Relaxed structures from a DFT study of interstitial H near the interface of amorphous HfO2 on amorphous Al2O3

They can include metastable forms and reference structures, such as a clean host or a free molecule. Learned potentials proposed many of the starting structures, and made any amorphous part.

A periodic cell (Al52HHf40O158, net moment 1 μB), relaxed in r2SCAN:
251
Lattice="11 0 0 0 11 0 0 0 23.3476" pbc="T T T"
H 6.163 0.104 0.001
Al 7.773 5.7 -0.001
O 0.769 4.528 0.135
Hf 0.043 6.559 0.211
Hf 1.285 9.439 0.401
Hf 4.703 2.454 0.519
O 9.72 3.077 0.516
O 3.781 5.444 0.496
O 2.51 0.164 0.594
O 7.113 7.237 0.631
Hf 8.22 1.869 0.852
O 1.737 7.483 1.14
O 10.08 8.263 1.146
Hf 8.044 8.931 1.089
Hf 4.318 9.956 1.057
O 4.401 7.85 1.323
O 8.615 10.996 1.486
O 7.494 4.946 1.595
O 1.018 1.936 1.696
O 6.298 9.899 1.668
Hf 5.311 5.904 1.903
O 4.436 1.256 2.002
O 5.078 3.824 1.974
O 10.196 5.668 2.024
Hf 0.095 3.788 2.147
O 1.041 9.706 2.451
O 7.08 1.796 2.636
Hf 2.405 0.78 2.83
O 3.609 10.073 2.922
O 1.669 4.401 3.043
Hf 2.796 8.133 3.007
O 8.389 9.015 3.148
Hf 10.644 8.246 3.15
Hf 8.423 5.253 3.328
O 3.846 6.368 3.293
Hf 7.357 10.893 3.345
O 9.546 3.474 3.515
O 6.587 6.469 3.493
Hf 5.305 2.693 3.708
O 1.163 7.113 3.702
O 3.486 1.907 4.162
O 9.376 6.953 4.201
O 7.091 3.976 4.352
O 8.931 0.537 4.487
O 1.25 0.886 4.459
O 4.498 4.316 4.577
Hf 2.555 5.279 4.578
Hf 7.417 7.946 4.741
O 6.298 9.754 4.666
Hf 8.387 2.499 5.047
O 3.115 8.488 4.981
O 10.743 9.141 4.955
O 6.424 1.579 5.163
Hf 10.751 0.092 5.483
O 1.893 3.586 5.573
Hf 5.67 5.588 5.684
O 7.696 6.087 5.797
O 5.701 7.616 5.851
Hf 4.555 9.308 5.961
O 4.126 0.293 6.069
Hf 2.597 1.689 6.118
O 10.017 5.107 6.13
O 1.279 6.1 6.067
Hf 10.476 7.211 6.107
O 10.253 2.075 6.163
O 8.539 8.643 6.213
O 3.77 5.886 6.484
O 1.385 0.045 6.837
O 8.082 3.183 6.902
O 4.314 2.839 6.99
Hf 0.617 4.175 7.012
Hf 5.618 1.246 7.182
O 0.863 8.239 7.329
O 9.876 10.634 7.406
O 7.699 0.834 7.511
Hf 8.389 5.118 7.495
O 6.243 5.019 7.55
Hf 7.884 9.848 7.595
Hf 2.513 6.994 7.654
O 5.843 10.128 7.652
O 1.569 2.462 7.834
O 3.66 8.729 7.82
O 9.541 6.95 7.868
Hf 9.401 1.812 8.075
O 10.046 3.816 8.414
O 1.465 5.369 8.413
Hf 0.62 9.964 8.374
O 3.833 0.804 8.647
Hf 4.843 4.04 8.633
O 5.969 2.365 8.918
O 4.092 5.912 9.308
O 10.973 0.839 9.369
O 8.377 9.261 9.382
Hf 4.258 9.94 9.4
O 8.359 5.486 9.549
Hf 2.189 1.676 9.611
O 3.147 3.534 9.693
O 2.106 10.358 9.752
O 2.206 7.339 9.929
Hf 9.417 7.345 9.875
O 10.97 8.7 9.927
O 8.831 2.189 9.99
O 5.778 8.46 9.996
Hf 2.15 5.258 10.299
O 5.845 10.953 10.393
Hf 9.565 4.055 10.514
O 0.758 3.793 10.551
O 5.599 3.99 10.786
Hf 5.599 1.898 10.872
Hf 4.526 7.147 10.863
O 10.527 6.058 11.005
Hf 7.222 9.608 11.067
O 3.712 1.505 11.233
O 3.634 8.972 11.228
Hf 10.171 0.844 11.29
Hf 1.516 8.901 11.35
O 8.357 7.874 11.499
O 1.273 1.451 11.582
O 8.228 0.274 11.768
O 8.235 4.434 12.045
O 3.197 5.962 12.006
O 6.126 6.497 12.023
O 10.149 2.693 12.115
Al 6.501 4.754 12.051
O 10.966 10.121 12.101
Al 0.857 3.177 12.218
Al 2.735 1.211 12.715
O 6.463 2.078 12.697
Al 10.737 6.278 12.767
O 1.106 7.456 12.832
Al 7.469 7.326 12.975
O 6.81 9.091 13.001
O 0.631 4.775 13.092
O 2.122 10.449 13.197
Al 8.111 1.325 13.329
O 2.239 2.915 13.344
O 4.241 0.639 13.637
O 9.058 6.335 13.56
Al 2.731 6.613 13.623
O 9.807 0.718 13.688
O 6.569 4.586 13.846
Al 0.331 10.662 13.861
Al 8.359 4.533 13.963
O 3.539 8.194 13.995
Al 5.618 1.54 14.189
Al 3.57 10.014 14.248
O 8.622 2.8 14.298
O 7.012 0.469 14.529
O 4.362 5.86 14.487
Al 1.523 4.082 14.661
O 6.745 7.289 14.739
Al 6.83 9.704 14.67
O 0.871 1.193 14.86
Al 10.219 2.105 14.902
Al 4.891 7.524 15.018
Al 5.379 4.602 15.125
O 1.94 5.832 15.061
O 10.828 9.625 15.209
O 10.836 3.793 15.328
O 5.176 9.492 15.303
O 5.223 2.793 15.389
O 8.232 9.161 15.607
O 8.422 5.185 15.786
O 3.067 10.796 15.769
Al 8.212 7.278 15.872
Al 2.193 1.333 16.02
O 2.406 3.189 15.971
O 9.986 7.057 16.196
O 9.673 1.201 16.322
Al 9.341 10.399 16.336
Al 10.248 5.16 16.417
Al 0.059 8.433 16.495
O 4.313 7.342 16.686
Al 2.275 6.239 16.798
O 5.862 4.872 16.872
Al 4.36 10.283 16.984
O 1.631 7.905 17.133
Al 5.519 2.38 17.152
O 5.305 0.71 17.322
Al 7.648 4.637 17.325
O 0.729 5.479 17.334
O 7.261 2.827 17.368
O 7.374 7.151 17.478
Al 8.539 1.64 17.565
O 10.355 9.675 17.632
O 8.035 10.963 17.585
O 2.484 1.539 17.729
Al 2.535 3.377 17.765
Al 5.628 7.604 17.809
O 9.591 4.343 17.915
O 3.202 5.16 17.883
O 5.553 9.323 18.036
O 2.979 10.059 18.189
O 4.414 3.147 18.401
Al 4.913 4.959 18.438
Al 2.139 8.64 18.662
Al 6.919 10.225 18.681
O 1.173 3.53 18.94
Al 0.165 5.042 19.013
O 9.171 2.025 19.138
O 7.64 5.106 19.069
Al 2.689 0.5 19.226
O 5.341 6.553 19.166
Al 10.711 10.355 19.239
Al 8.046 6.952 19.251
O 0.87 0.621 19.544
O 9.772 6.828 19.463
O 7.737 8.856 19.488
Al 8.844 3.818 19.58
O 0.709 8.969 19.663
O 1.16 6.247 19.914
O 3.109 7.902 19.898
O 6.764 0.431 20.059
Al 1.013 2.295 20.196
O 2.766 1.981 20.272
O 5.39 4.403 20.255
Al 4.002 3.189 20.368
Al 0.034 7.529 20.427
O 9.508 10.77 20.443
O 10.289 4.226 20.536
O 3.788 10.647 20.527
Al 8.329 1.256 20.554
Al 2.73 6.298 20.733
O 7.884 3.016 20.873
Al 5.763 6.068 20.966
O 7.295 6.98 20.981
Al 5.31 0.311 21.148
O 3.018 4.521 21.093
Al 4.022 8.871 21.104
Al 7.304 8.719 21.19
O 5.094 2.202 21.397
O 5.711 9.399 21.443
Al 6.414 3.456 21.625
O 4.369 6.962 21.695
O 0.502 2.409 21.912
O 0.031 8.052 22.131
Al 9.616 10.622 22.199
O 8.511 0.998 22.35
Al 10.396 3.87 22.344
O 6.424 5.065 22.387
O 1.962 6.345 22.365
O 8.4 9.325 22.451
O 9.431 5.509 22.723
O 3.124 8.943 22.702
Al 2.51 4.576 22.863
O 5.287 0.36 23.015
O 0.165 10.969 22.955
O 2.838 2.812 23.225
Al 1.351 1.52 23.306
O 6.644 2.68 23.297
Al 3.313 7.144 23.331

A periodic cell (Al52HHf40O158, net moment 1 μB), relaxed in r2SCAN:
251
Lattice="11 0 0 0 11 0 0 0 23.3476" pbc="T T T"
O 0.767 4.506 0.126
Hf 0.069 6.527 0.179
Hf 4.699 2.355 0.438
Hf 1.218 9.416 0.404
O 9.71 3.081 0.52
O 3.76 5.436 0.487
O 2.44 0.153 0.595
O 7.195 7.286 0.62
Hf 8.198 1.877 0.82
Hf 4.211 9.966 0.884
H 6.404 10.707 0.952
O 1.73 7.455 1.14
O 10.145 8.284 1.137
Hf 8.192 8.917 1.071
O 4.39 7.864 1.273
O 8.575 10.986 1.479
O 7.513 4.968 1.584
O 6.278 9.966 1.577
O 1.004 1.935 1.703
O 5.095 3.815 1.949
Hf 5.283 5.844 1.894
O 4.376 1.324 2.045
O 10.242 5.72 2.034
Hf 0.101 3.788 2.143
O 1.048 9.645 2.473
O 7.054 1.761 2.603
Hf 2.425 0.783 2.825
O 3.623 10.074 2.81
O 1.678 4.374 3.042
Hf 2.842 8.146 2.96
O 8.339 9.005 3.13
Hf 10.723 8.125 3.151
Hf 8.409 5.251 3.327
O 3.861 6.366 3.278
Hf 7.41 10.917 3.411
O 9.556 3.487 3.516
O 6.579 6.451 3.494
Hf 5.287 2.682 3.665
O 1.251 7.049 3.716
O 3.484 1.905 4.196
O 9.373 6.943 4.207
O 7.103 3.964 4.345
O 8.973 0.542 4.489
O 1.266 0.866 4.466
O 4.501 4.314 4.56
Hf 2.546 5.292 4.568
O 6.285 9.749 4.637
Hf 7.406 7.936 4.729
O 3.136 8.552 4.923
O 10.767 9.09 4.932
O 6.465 1.548 5.132
Hf 8.406 2.513 5.061
Hf 10.787 0.05 5.484
O 1.898 3.592 5.582
Hf 5.66 5.585 5.671
O 7.688 6.084 5.801
O 5.7 7.617 5.85
Hf 4.558 9.309 5.962
O 4.145 0.296 6.078
Hf 2.607 1.69 6.123
O 10.003 5.104 6.147
O 1.26 6.097 6.078
Hf 10.452 7.209 6.131
O 10.267 2.06 6.17
O 8.536 8.655 6.192
O 3.757 5.913 6.452
O 1.399 0.028 6.844
O 8.077 3.176 6.909
O 4.332 2.837 6.993
Hf 0.615 4.171 7.013
Hf 5.639 1.245 7.171
O 0.853 8.229 7.341
O 9.89 10.611 7.404
O 7.72 0.821 7.503
O 6.231 5.015 7.543
Hf 8.373 5.114 7.503
Hf 7.895 9.836 7.602
Hf 2.505 6.985 7.659
O 5.856 10.128 7.655
O 1.567 2.457 7.84
O 3.652 8.727 7.812
O 9.505 6.965 7.878
Hf 9.42 1.799 8.078
O 10.042 3.808 8.419
O 1.462 5.362 8.419
Hf 0.625 9.955 8.388
O 3.834 0.802 8.65
Hf 4.856 4.027 8.647
O 5.982 2.348 8.922
O 4.095 5.904 9.3
O 10.974 0.826 9.372
O 8.386 9.267 9.396
Hf 4.258 9.936 9.396
Hf 2.193 1.672 9.613
O 8.355 5.479 9.556
O 3.15 3.53 9.69
O 2.111 10.355 9.761
O 2.215 7.333 9.932
Hf 9.414 7.341 9.888
O 10.975 8.688 9.938
O 8.837 2.178 9.992
O 5.781 8.454 9.99
Hf 2.155 5.25 10.3
O 5.838 10.943 10.401
Hf 9.565 4.048 10.516
O 0.761 3.789 10.555
O 5.604 3.982 10.783
Hf 5.604 1.887 10.877
Hf 4.525 7.143 10.856
O 10.523 6.05 11.009
Hf 7.219 9.606 11.071
O 3.714 1.511 11.235
O 3.638 8.968 11.228
Hf 10.168 0.841 11.296
Hf 1.519 8.898 11.361
O 8.353 7.87 11.505
O 1.273 1.448 11.583
O 8.222 0.273 11.773
O 8.233 4.427 12.047
O 3.2 5.956 12.005
O 6.124 6.492 12.021
O 10.149 2.692 12.117
Al 6.5 4.748 12.052
O 10.966 10.118 12.105
Al 0.857 3.173 12.222
Al 2.737 1.21 12.715
O 6.464 2.081 12.702
Al 10.736 6.272 12.771
O 1.107 7.45 12.832
Al 7.463 7.321 12.979
O 6.805 9.088 13.003
O 0.632 4.771 13.095
O 2.121 10.45 13.201
Al 8.11 1.327 13.334
O 2.237 2.909 13.35
O 4.247 0.635 13.629
O 9.056 6.329 13.56
Al 2.734 6.608 13.622
O 9.808 0.722 13.685
O 6.566 4.584 13.847
Al 0.329 10.664 13.867
Al 8.357 4.532 13.966
O 3.536 8.194 13.992
Al 5.615 1.542 14.19
Al 3.572 10.014 14.247
O 8.62 2.8 14.302
O 7.009 0.47 14.533
O 4.362 5.86 14.482
Al 1.519 4.083 14.666
O 6.742 7.287 14.739
Al 6.825 9.706 14.67
O 0.864 1.192 14.874
Al 10.215 2.105 14.909
Al 4.887 7.524 15.016
Al 5.375 4.603 15.126
O 1.942 5.832 15.061
O 10.819 9.624 15.204
O 10.831 3.794 15.332
O 5.171 9.492 15.303
O 5.215 2.792 15.392
O 8.223 9.164 15.608
O 8.418 5.188 15.787
O 3.074 10.811 15.763
Al 8.206 7.282 15.876
Al 2.192 1.34 16.026
O 2.404 3.194 15.976
O 9.98 7.058 16.193
O 9.656 1.198 16.324
Al 9.322 10.4 16.348
Al 10.246 5.167 16.418
Al 0.052 8.435 16.488
O 4.303 7.338 16.681
Al 2.281 6.244 16.797
O 5.856 4.883 16.87
Al 4.352 10.293 16.986
O 1.623 7.907 17.124
Al 5.515 2.384 17.157
O 5.314 0.711 17.34
Al 7.64 4.647 17.323
O 0.734 5.476 17.328
O 7.254 2.837 17.359
O 7.363 7.169 17.474
Al 8.523 1.644 17.565
O 10.349 9.676 17.628
O 8.018 10.967 17.605
O 2.504 1.544 17.732
Al 2.544 3.381 17.768
Al 5.618 7.618 17.804
O 9.594 4.359 17.921
O 3.203 5.167 17.893
O 5.529 9.332 18.032
O 2.964 10.062 18.177
O 4.421 3.157 18.406
Al 4.918 4.974 18.444
Al 2.126 8.645 18.651
Al 6.87 10.259 18.699
O 1.178 3.521 18.939
Al 0.17 5.024 19.003
O 9.144 2.047 19.134
O 7.631 5.123 19.061
Al 2.709 0.498 19.231
O 5.346 6.573 19.165
Al 10.713 10.364 19.227
Al 8.016 6.98 19.256
O 0.88 0.62 19.537
O 9.738 6.875 19.463
O 7.67 8.875 19.504
Al 8.835 3.839 19.579
O 0.704 8.976 19.661
O 1.137 6.249 19.904
O 3.101 7.892 19.873
O 6.732 0.43 20.11
Al 1.025 2.287 20.195
O 2.777 1.977 20.277
O 5.385 4.428 20.257
Al 4.009 3.193 20.364
Al 0.016 7.537 20.416
O 9.495 10.793 20.405
Al 8.297 1.278 20.545
O 10.286 4.239 20.53
O 3.814 10.639 20.508
Al 2.712 6.292 20.716
O 7.876 3.047 20.875
Al 5.75 6.09 20.969
O 7.286 6.994 20.995
O 3.005 4.516 21.077
Al 4.005 8.871 21.078
Al 7.275 8.736 21.216
Al 5.297 0.311 21.27
O 5.1 2.242 21.41
O 5.677 9.382 21.538
Al 6.41 3.496 21.634
O 4.34 6.961 21.683
O 0.483 2.401 21.9
O 0.03 8.04 22.126
Al 9.613 10.654 22.151
O 8.526 1.028 22.33
Al 10.38 3.858 22.333
O 6.405 5.105 22.402
O 1.946 6.323 22.353
O 8.428 9.344 22.428
O 9.434 5.5 22.72
O 3.048 8.928 22.652
Al 2.51 4.55 22.85
O 0.136 10.973 22.949
O 5.137 0.41 23.064
O 2.823 2.79 23.207
Al 1.324 1.52 23.306
O 6.652 2.73 23.294
Al 7.779 5.725 23.336
Al 3.296 7.13 23.312

A periodic cell (Al52HHf40O158, charge +1), relaxed in r2SCAN:
251
Lattice="11 0 0 0 11 0 0 0 23.3476" pbc="T T T"
Al 3.322 7.164 0.005
O 0.777 4.532 0.145
Hf 0.058 6.558 0.255
Hf 1.186 9.502 0.304
O 2.46 0.16 0.475
Hf 4.707 2.421 0.51
O 9.707 3.092 0.495
O 3.787 5.46 0.517
O 7.092 7.237 0.651
Hf 8.203 1.889 0.837
Hf 4.445 9.957 1.005
O 10.033 8.224 1.145
Hf 8.054 8.928 1.085
O 1.756 7.622 1.154
O 4.422 7.848 1.337
O 8.579 10.997 1.449
O 7.493 4.954 1.59
O 1.021 1.945 1.661
O 6.295 9.868 1.721
O 4.398 1.127 1.92
Hf 5.383 5.868 1.855
O 5.066 3.778 1.981
O 10.198 5.637 2.01
Hf 0.096 3.783 2.151
O 0.871 9.887 2.309
O 7.037 1.776 2.593
O 3.424 9.935 2.678
Hf 2.34 0.741 2.754
O 1.661 4.424 3.049
Hf 2.868 7.984 3.09
Hf 10.641 8.384 3.143
O 8.419 9.051 3.151
Hf 8.446 5.263 3.339
O 3.898 6.282 3.31
Hf 7.381 10.911 3.375
O 9.552 3.47 3.513
O 6.602 6.465 3.481
Hf 5.322 2.646 3.713
O 1.137 7.21 3.686
O 3.508 1.826 4.104
O 9.409 6.979 4.161
O 7.102 3.963 4.346
O 1.267 0.869 4.434
O 8.968 0.564 4.469
O 4.527 4.238 4.624
Hf 2.622 5.146 4.627
Hf 7.452 7.939 4.73
O 6.32 9.741 4.667
O 3.19 8.508 4.967
O 10.758 9.18 4.969
O 6.474 1.538 5.134
Hf 8.411 2.513 5.065
Hf 10.774 0.12 5.493
O 1.912 3.503 5.562
Hf 5.718 5.561 5.671
O 7.747 6.054 5.747
O 5.754 7.59 5.861
O 1.323 6.051 6.029
Hf 4.626 9.282 6.017
O 4.184 0.263 6.053
Hf 2.642 1.627 6.111
O 10.05 5.079 6.105
Hf 10.525 7.178 6.071
O 10.286 2.091 6.178
O 8.568 8.624 6.205
O 3.809 5.867 6.467
O 1.422 0.02 6.818
O 8.094 3.174 6.913
O 4.352 2.81 6.985
Hf 0.632 4.123 7.008
Hf 5.65 1.227 7.2
O 0.907 8.211 7.298
O 9.907 10.627 7.405
O 7.73 0.82 7.505
O 6.28 5.015 7.536
Hf 8.427 5.112 7.487
Hf 7.928 9.832 7.59
Hf 2.54 6.962 7.658
O 5.885 10.104 7.659
O 1.603 2.424 7.823
O 9.59 6.929 7.841
O 3.694 8.699 7.831
Hf 9.425 1.797 8.094
O 10.068 3.808 8.411
O 1.496 5.328 8.388
Hf 0.649 9.935 8.365
O 3.865 0.777 8.629
Hf 4.877 4.028 8.633
O 6 2.35 8.923
O 4.12 5.898 9.296
O 10.994 0.82 9.365
O 8.401 9.241 9.375
Hf 4.282 9.92 9.418
O 8.38 5.482 9.534
Hf 2.216 1.655 9.607
O 3.176 3.514 9.675
O 2.127 10.344 9.74
O 2.209 7.311 9.899
Hf 9.432 7.329 9.862
O 10.991 8.687 9.909
O 8.851 2.184 9.991
O 5.799 8.449 10.002
Hf 2.175 5.239 10.286
O 5.865 10.941 10.393
O 0.779 3.788 10.547
Hf 9.583 4.052 10.523
O 5.617 3.98 10.78
Hf 5.62 1.884 10.877
Hf 4.555 7.124 10.862
O 10.533 6.048 11.002
Hf 7.25 9.599 11.067
O 3.731 1.486 11.222
O 3.64 8.942 11.218
Hf 10.194 0.837 11.294
Hf 1.525 8.883 11.345
O 8.378 7.86 11.49
O 1.294 1.445 11.575
O 8.245 0.27 11.763
O 8.249 4.426 12.045
O 3.207 5.955 11.992
O 6.146 6.481 12.022
O 10.171 2.691 12.112
Al 6.513 4.735 12.058
O 10.986 10.111 12.095
Al 0.88 3.172 12.216
Al 2.753 1.206 12.712
O 6.481 2.077 12.698
Al 10.746 6.27 12.765
O 1.117 7.448 12.819
Al 7.488 7.316 12.971
O 6.83 9.082 12.994
O 0.648 4.771 13.09
O 2.137 10.448 13.202
Al 8.129 1.319 13.33
O 2.26 2.912 13.342
O 4.264 0.631 13.625
O 9.07 6.327 13.559
Al 2.741 6.606 13.614
O 9.827 0.716 13.679
O 6.577 4.567 13.853
Al 0.348 10.659 13.862
Al 8.369 4.529 13.972
O 3.548 8.19 13.983
Al 5.633 1.535 14.187
Al 3.587 10.012 14.249
O 8.639 2.796 14.296
O 7.025 0.461 14.527
O 4.37 5.847 14.469
Al 1.532 4.093 14.661
O 6.75 7.287 14.733
Al 6.835 9.695 14.664
O 0.883 1.198 14.858
Al 10.236 2.11 14.899
Al 4.894 7.513 15.005
Al 5.376 4.587 15.124
O 1.949 5.844 15.062
O 10.834 9.629 15.209
O 10.845 3.803 15.335
O 5.179 9.487 15.3
O 5.228 2.769 15.406
O 8.234 9.162 15.608
O 8.428 5.187 15.788
O 3.091 10.822 15.767
Al 8.211 7.284 15.872
Al 2.201 1.351 16.017
O 2.418 3.203 15.969
O 9.983 7.064 16.202
O 9.688 1.207 16.32
Al 9.341 10.406 16.331
Al 10.26 5.176 16.422
Al 0.058 8.44 16.498
O 4.284 7.318 16.668
Al 2.305 6.266 16.797
O 5.851 4.881 16.87
Al 4.344 10.293 16.995
O 1.628 7.922 17.148
Al 5.527 2.368 17.173
Al 7.636 4.661 17.321
O 0.745 5.504 17.338
O 5.339 0.688 17.392
O 7.264 2.844 17.365
Al 8.546 1.658 17.55
O 7.354 7.152 17.469
O 10.347 9.681 17.631
O 8.033 10.983 17.573
O 2.488 1.556 17.729
Al 2.535 3.396 17.761
Al 5.603 7.595 17.794
O 9.604 4.386 17.935
O 3.201 5.165 17.897
O 5.509 9.307 18.021
O 2.957 10.078 18.197
O 4.421 3.15 18.415
Al 4.911 4.962 18.442
Al 6.852 10.275 18.625
Al 2.11 8.665 18.678
O 1.174 3.548 18.938
Al 0.17 5.054 19.009
O 9.156 2.054 19.13
O 7.624 5.129 19.065
Al 2.66 0.519 19.226
O 5.314 6.565 19.167
Al 8.018 6.986 19.243
Al 10.678 10.377 19.233
O 0.839 0.644 19.535
O 9.734 6.897 19.507
O 7.668 8.894 19.458
Al 8.833 3.846 19.576
O 0.685 9.003 19.687
O 3.068 7.925 19.93
O 6.715 0.461 20.033
O 1.123 6.263 19.957
Al 0.99 2.315 20.184
O 2.745 1.996 20.279
O 5.37 4.423 20.276
Al 3.977 3.21 20.376
O 9.454 10.797 20.419
Al 8.278 1.288 20.52
O 10.281 4.237 20.54
Al 0.013 7.565 20.458
O 3.749 10.661 20.546
Al 2.702 6.317 20.757
O 7.857 3.044 20.86
Al 5.742 6.095 20.967
O 7.269 7.008 20.975
Al 5.277 0.341 21.12
O 2.997 4.543 21.11
Al 3.997 8.889 21.119
Al 7.264 8.747 21.157
O 5.064 2.226 21.419
O 5.677 9.418 21.461
Al 6.394 3.491 21.626
O 4.349 6.986 21.709
O 0.5 2.428 21.905
O 0.086 8.111 22.176
Al 9.522 10.648 22.167
O 8.408 1.004 22.329
Al 10.402 3.892 22.338
O 6.418 5.101 22.399
O 1.959 6.366 22.413
O 8.361 9.319 22.439
O 9.455 5.561 22.721
O 3.148 8.975 22.772
Al 2.52 4.591 22.881
O 0.067 10.982 22.905
O 5.381 0.374 22.991
H 6.318 0.2 23.17
O 2.849 2.83 23.23
Al 1.372 1.566 23.266
O 6.635 2.727 23.297
Al 7.789 5.723 23.338
